Relaxed point defects in BiAlO3 (R3c)

Each is one defect in a periodic cell, named by the atoms that it adds and removes. Nearby atoms may have rearranged, and its site needn't be the most stable one. Unless it was free, the lattice is the bulk crystal's, which may come from another functional.

Sb in place of one Al atom (Al15Bi16O48Sb, charge +2), loosely relaxed in r2SCAN:
80
Lattice="-5.3726 -9.3057 0 -10.7452 0 0 -5.3726 -3.1019 -8.9051" pbc="T T T"
Al -13.449 -10.856 -8.181
Al -18.795 -10.843 -8.184
Al -16.112 -6.219 -8.18
Al -10.746 -6.203 -8.22
O -9.621 -11.376 -7.283
O -15.782 -4.612 -7.263
O -6.845 -2.646 -7.268
O -14.964 -11.459 -7.226
O -13.187 -9.283 -7.192
O -18.561 -9.244 -7.216
O -14.842 -7.231 -7.217
O -9.467 -7.159 -7.2
O -12.22 -6.838 -7.209
O -6.867 -6.793 -7.202
O -10.554 -4.623 -7.199
O -12.188 -2.554 -7.196
Bi -10.771 -9.111 -6.778
Bi -8.212 -4.768 -6.779
Bi -13.249 -4.72 -6.778
Bi -16.115 -9.302 -6.746
Sb -5.375 -3.104 -6.021
Al -13.449 -7.76 -5.933
Al -8.044 -7.766 -5.933
Al -10.742 -3.081 -5.934
O -16.32 -10.801 -4.967
O -11.05 -10.772 -5
O -9.341 -8.75 -4.988
O -14.71 -8.732 -4.958
O -17.315 -8.378 -4.961
O -11.929 -8.327 -4.974
O -8.303 -6.159 -4.978
O -13.652 -6.134 -4.996
O -6.62 -4.178 -4.98
O -11.991 -4.112 -4.973
O -9.238 -3.717 -4.993
O -14.553 -3.646 -4.993
Bi -18.751 -10.795 -4.485
Bi -13.518 -10.848 -4.485
Bi -16.092 -6.285 -4.484
Bi -10.747 -6.206 -4.479
Al -16.119 -9.308 -3.713
Al -10.754 -9.283 -3.7
Al -13.41 -4.657 -3.702
Al -8.074 -4.671 -3.7
O -12.271 -9.902 -2.765
O -6.792 -5.679 -2.754
O -4.196 -5.244 -2.786
O -7.814 -3.064 -2.773
O -13.182 -3.048 -2.753
O -4.117 -1.011 -2.777
O -6.874 -9.886 -2.736
O -15.865 -7.73 -2.726
O -10.515 -7.71 -2.73
O -12.162 -5.653 -2.733
O -9.565 -5.261 -2.739
O -9.503 -1.012 -2.729
Bi -13.403 -7.745 -2.287
Bi -8.07 -7.73 -2.285
Bi -10.753 -3.12 -2.285
Bi -5.37 -3.097 -2.276
Al -10.745 -6.203 -1.478
Al -5.362 -6.191 -1.488
Al -8.055 -1.564 -1.488
Al -2.7 -1.546 -1.487
O -13.704 -9.25 -0.537
O -8.326 -9.237 -0.549
O -11.993 -7.221 -0.515
O -6.611 -7.241 -0.525
O -14.585 -6.772 -0.546
O -9.234 -6.777 -0.518
O -10.997 -4.602 -0.522
O -5.592 -4.602 -0.529
O -9.314 -2.59 -0.539
O -3.949 -2.538 -0.519
O -6.565 -2.15 -0.524
O -11.91 -2.114 -0.529
Bi -16.12 -9.308 -0.281
Bi -10.746 -9.274 -0.077
Bi -13.407 -4.675 -0.075
Bi -8.089 -4.669 -0.075

Sb in place of one Al atom (Al15Bi16O48Sb), loosely relaxed in r2SCAN:
80
Lattice="-5.3726 -9.3057 0 -10.7452 0 0 -5.3726 -3.1019 -8.9051" pbc="T T T"
Al -13.465 -10.872 -8.188
Al -18.794 -10.827 -8.197
Al -16.092 -6.239 -8.188
Al -10.744 -6.207 -8.234
O -9.624 -11.286 -7.34
O -12.214 -6.869 -7.254
O -15.708 -4.657 -7.314
O -6.919 -2.698 -7.314
O -14.992 -11.459 -7.248
O -13.202 -9.313 -7.155
O -18.532 -9.226 -7.241
O -14.832 -7.27 -7.239
O -9.444 -7.143 -7.24
O -6.834 -6.806 -7.164
O -10.579 -4.617 -7.244
O -12.201 -2.535 -7.166
Bi -10.81 -9.149 -6.779
Bi -8.147 -4.791 -6.769
Bi -13.267 -4.677 -6.773
Bi -16.115 -9.311 -6.739
Al -8.064 -7.793 -5.943
Al -13.451 -7.737 -5.944
Al -10.715 -3.105 -5.948
Sb -5.369 -3.1 -5.811
O -16.297 -10.816 -4.963
O -11.264 -10.467 -5.006
O -9.348 -8.784 -5.028
O -17.327 -8.411 -4.956
O -13.668 -6.128 -5.033
O -6.786 -4.481 -4.987
O -14.197 -3.657 -4.993
O -9.218 -3.73 -5.029
O -14.714 -8.722 -4.95
O -11.954 -8.16 -4.938
O -8.408 -6.278 -4.932
O -11.838 -4.176 -4.939
Bi -18.734 -10.8 -4.512
Bi -13.536 -10.844 -4.512
Bi -16.093 -6.308 -4.507
Bi -10.732 -6.203 -4.55
Al -16.12 -9.317 -3.69
Al -10.787 -9.244 -3.712
Al -13.356 -4.663 -3.708
Al -8.091 -4.721 -3.704
O -4.207 -5.232 -2.836
O -7.784 -3.07 -2.822
O -4.137 -1.045 -2.832
O -12.299 -9.865 -2.739
O -6.872 -9.906 -2.727
O -15.879 -7.738 -2.717
O -10.473 -7.717 -2.718
O -12.173 -5.691 -2.725
O -6.808 -5.715 -2.722
O -9.575 -5.238 -2.722
O -13.142 -3.058 -2.722
O -9.504 -1.014 -2.717
Bi -13.412 -7.75 -2.305
Bi -8.065 -7.745 -2.301
Bi -10.745 -3.121 -2.301
Bi -5.368 -3.104 -2.303
Al -10.741 -6.212 -1.495
Al -5.371 -6.207 -1.5
Al -8.061 -1.554 -1.504
Al -2.686 -1.56 -1.503
O -8.375 -9.249 -0.59
O -14.556 -6.724 -0.589
O -5.571 -4.599 -0.567
O -9.284 -2.643 -0.579
O -3.968 -2.531 -0.562
O -6.567 -2.173 -0.569
O -13.684 -9.254 -0.519
O -11.983 -7.234 -0.52
O -6.62 -7.227 -0.503
O -9.23 -6.775 -0.518
O -11.003 -4.617 -0.522
O -11.924 -2.146 -0.51
Bi -16.119 -9.315 -0.115
Bi -10.757 -9.307 -0.092
Bi -13.415 -4.655 -0.087
Bi -8.062 -4.676 -0.09

Sb in place of one Al atom (Al15Bi16O48Sb, charge +1, atomic moments summing to 0.9 μB), loosely relaxed in r2SCAN:
80
Lattice="-5.3726 -9.3057 0 -10.7452 0 0 -5.3726 -3.1019 -8.9051" pbc="T T T"
Al -13.457 -10.867 -8.188
Al -18.794 -10.838 -8.194
Al -16.101 -6.233 -8.188
Al -10.745 -6.208 -8.228
O -9.628 -11.327 -7.329
O -15.732 -4.635 -7.309
O -6.885 -2.687 -7.312
O -14.98 -11.463 -7.241
O -13.191 -9.306 -7.17
O -18.544 -9.235 -7.233
O -14.834 -7.256 -7.233
O -9.453 -7.15 -7.221
O -12.213 -6.862 -7.233
O -6.847 -6.798 -7.181
O -10.574 -4.623 -7.221
O -12.198 -2.546 -7.181
Bi -10.79 -9.132 -6.774
Bi -8.183 -4.789 -6.772
Bi -13.252 -4.702 -6.773
Bi -16.115 -9.309 -6.744
Al -13.449 -7.755 -5.941
Al -8.052 -7.78 -5.94
Al -10.731 -3.095 -5.943
Sb -5.372 -3.107 -5.947
O -16.305 -10.811 -4.968
O -11.144 -10.617 -4.996
O -9.339 -8.764 -5.007
O -14.712 -8.728 -4.956
O -17.322 -8.398 -4.961
O -11.937 -8.254 -4.959
O -8.356 -6.216 -4.957
O -13.652 -6.14 -5.015
O -6.716 -4.336 -4.984
O -11.922 -4.144 -4.957
O -14.374 -3.665 -4.989
O -9.234 -3.726 -5.01
Bi -13.525 -10.852 -4.499
Bi -18.746 -10.796 -4.499
Bi -16.087 -6.301 -4.496
Bi -10.741 -6.208 -4.512
Al -16.118 -9.316 -3.706
Al -10.768 -9.27 -3.705
Al -13.387 -4.662 -3.705
Al -8.081 -4.697 -3.702
O -12.285 -9.885 -2.753
O -4.201 -5.246 -2.812
O -7.798 -3.068 -2.801
O -4.123 -1.029 -2.805
O -6.872 -9.901 -2.736
O -15.872 -7.738 -2.725
O -10.492 -7.715 -2.726
O -12.168 -5.675 -2.731
O -6.799 -5.701 -2.739
O -9.571 -5.251 -2.732
O -13.163 -3.056 -2.737
O -9.503 -1.018 -2.728
Bi -13.405 -7.753 -2.301
Bi -8.066 -7.738 -2.297
Bi -10.752 -3.126 -2.297
Bi -5.367 -3.102 -2.286
Al -10.743 -6.21 -1.485
Al -5.365 -6.203 -1.497
Al -8.058 -1.563 -1.501
Al -2.692 -1.555 -1.498
O -8.354 -9.242 -0.577
O -14.565 -6.749 -0.574
O -5.573 -4.603 -0.552
O -9.298 -2.628 -0.568
O -13.695 -9.256 -0.533
O -11.986 -7.235 -0.52
O -6.614 -7.236 -0.517
O -9.229 -6.775 -0.519
O -11.005 -4.613 -0.523
O -3.961 -2.531 -0.541
O -6.569 -2.171 -0.55
O -11.916 -2.131 -0.523
Bi -16.12 -9.315 -0.206
Bi -10.748 -9.298 -0.086
Bi -13.414 -4.668 -0.082
Bi -8.073 -4.672 -0.085
